Relaxed crystal structures

Na3Mg2Ga9 (Immm), relaxed in r2SCAN:
{"group": "Immm", "cell": {"a": 4.357, "b": 9.653, "c": 13.148}, "sites": [["Na", "2a", 0, 0, 0], ["Na", "4i", 0, 0, 0.2936], ["Mg", "4h", 0, 0.184, 0.5], ["Ga", "2d", 0.5, 0, 0.5], ["Ga", "8l", 0, 0.2818, 0.1455], ["Ga", "8l", 0, 0.3671, 0.3357]]}

Li2Ca3Ga9 (Immm), relaxed in r2SCAN:
{"group": "Immm", "cell": {"a": 4.305, "b": 9.571, "c": 12.903}, "sites": [["Li", "4g", 0, 0.3095, 0], ["Ca", "2b", 0, 0.5, 0.5], ["Ca", "4j", 0.5, 0, 0.3036], ["Ga", "2c", 0.5, 0.5, 0], ["Ga", "8l", 0, 0.1345, 0.1609], ["Ga", "8l", 0, 0.2207, 0.3597]]}

Th3Mg2Zn9 (Immm), relaxed in r2SCAN:
{"group": "Immm", "cell": {"a": 4.47, "b": 8.959, "c": 13.631}, "sites": [["Th", "2a", 0, 0, 0], ["Th", "4i", 0, 0, 0.2874], ["Mg", "4h", 0, 0.1852, 0.5], ["Zn", "2d", 0.5, 0, 0.5], ["Zn", "8l", 0, 0.2798, 0.1431], ["Zn", "8l", 0, 0.3609, 0.3419]]}

Sr3Mg2Al9 (Immm), relaxed in r2SCAN:
{"group": "Immm", "cell": {"a": 4.594, "b": 10.054, "c": 13.809}, "sites": [["Sr", "2a", 0, 0, 0], ["Sr", "4i", 0, 0, 0.3016], ["Mg", "4h", 0, 0.1924, 0.5], ["Al", "2d", 0.5, 0, 0.5], ["Al", "8l", 0, 0.277, 0.1461], ["Al", "8l", 0, 0.3646, 0.3369]]}

Sr3Mg2Al9 (Immm), relaxed in HSEsol:
{"group": "Immm", "cell": {"a": 4.579, "b": 9.94, "c": 13.751}, "sites": [["Sr", "2a", 0, 0, 0], ["Sr", "4i", 0, 0, 0.3008], ["Mg", "4h", 0, 0.1907, 0.5], ["Al", "2d", 0.5, 0, 0.5], ["Al", "8l", 0, 0.2784, 0.1456], ["Al", "8l", 0, 0.3644, 0.3366]]}

Y3Pd2Ga9 (Immm), relaxed in r2SCAN:
{"group": "Immm", "cell": {"a": 4.245, "b": 9.47, "c": 12.506}, "sites": [["Y", "2a", 0, 0, 0], ["Y", "4i", 0, 0, 0.304], ["Pd", "4h", 0, 0.1929, 0.5], ["Ga", "2d", 0.5, 0, 0.5], ["Ga", "8l", 0, 0.2804, 0.137], ["Ga", "8l", 0, 0.3675, 0.3421]]}
